Relaxed crystal structures

Y2PtAg (Pmc21), relaxed in r2SCAN:
{"group": "Pmc2_1", "cell": {"a": 4.641, "b": 5.613, "c": 7.123}, "sites": [["Y", "2a", 0, 0.1216, 0], ["Y", "2b", 0.5, 0.4078, 0.3706], ["Pt", "2a", 0, 0.3906, 0.6443], ["Ag", "2b", 0.5, 0.0918, 0.7179]]}

Y2MgPt (Fm-3m), relaxed in r2SCAN:
{"group": "Fm-3m", "cell": {"a": 7.186}, "sites": [["Y", "8c", 0.25, 0.25, 0.25], ["Pt", "4a", 0, 0, 0], ["Mg", "4b", 0.5, 0.5, 0.5]]}

Y2PtZn (Fm-3m), relaxed in r2SCAN:
{"group": "Fm-3m", "cell": {"a": 7.027}, "sites": [["Y", "8c", 0.25, 0.25, 0.25], ["Pt", "4a", 0, 0, 0], ["Zn", "4b", 0.5, 0.5, 0.5]]}

Y4PtZn3 (Im-3m), relaxed in r2SCAN:
{"group": "Im-3m", "cell": {"a": 7.063}, "sites": [["Y", "8c", 0.25, 0.25, 0.25], ["Pt", "2a", 0, 0, 0], ["Zn", "6b", 0, 0.5, 0.5]]}

Y2PtAg (Fm-3m), relaxed in r2SCAN:
{"group": "Fm-3m", "cell": {"a": 7.083}, "sites": [["Y", "8c", 0.25, 0.25, 0.25], ["Pt", "4a", 0, 0, 0], ["Ag", "4b", 0.5, 0.5, 0.5]]}

Y4PtAg3 (Im-3m), relaxed in PBEsol:
{"group": "Im-3m", "cell": {"a": 7.084}, "sites": [["Y", "8c", 0.25, 0.25, 0.25], ["Pt", "2a", 0, 0, 0], ["Ag", "6b", 0, 0.5, 0.5]]}

Y2PdPt (Fm-3m), relaxed in r2SCAN:
{"group": "Fm-3m", "cell": {"a": 6.977}, "sites": [["Y", "8c", 0.25, 0.25, 0.25], ["Pt", "4a", 0, 0, 0], ["Pd", "4b", 0.5, 0.5, 0.5]]}

Y2PtZn (Fm-3m), relaxed in PBEsol:
{"group": "Fm-3m", "cell": {"a": 6.958}, "sites": [["Y", "8c", 0.25, 0.25, 0.25], ["Pt", "4a", 0, 0, 0], ["Zn", "4b", 0.5, 0.5, 0.5]]}

Y2PtAu (Fm-3m), relaxed in PBEsol:
{"group": "Fm-3m", "cell": {"a": 6.999}, "sites": [["Y", "8c", 0.25, 0.25, 0.25], ["Pt", "4a", 0, 0, 0], ["Au", "4b", 0.5, 0.5, 0.5]]}

Y2PtCu (Fm-3m), relaxed in r2SCAN:
{"group": "Fm-3m", "cell": {"a": 6.942}, "sites": [["Y", "8c", 0.25, 0.25, 0.25], ["Pt", "4a", 0, 0, 0], ["Cu", "4b", 0.5, 0.5, 0.5]]}

CaYPtZn (F-43m), relaxed in PBEsol:
{"group": "F-43m", "cell": {"a": 6.95}, "sites": [["Y", "4c", 0.25, 0.25, 0.25], ["Ca", "4d", 0.75, 0.75, 0.75], ["Pt", "4a", 0, 0, 0], ["Zn", "4b", 0.5, 0.5, 0.5]]}

Y2PtAg (Fm-3m), relaxed in PBEsol:
{"group": "Fm-3m", "cell": {"a": 7.013}, "sites": [["Y", "8c", 0.25, 0.25, 0.25], ["Pt", "4a", 0, 0, 0], ["Ag", "4b", 0.5, 0.5, 0.5]]}

LuYPtAg (F-43m), relaxed in r2SCAN:
{"group": "F-43m", "cell": {"a": 7.002}, "sites": [["Y", "4c", 0.25, 0.25, 0.25], ["Lu", "4d", 0.75, 0.75, 0.75], ["Pt", "4a", 0, 0, 0], ["Ag", "4b", 0.5, 0.5, 0.5]]}
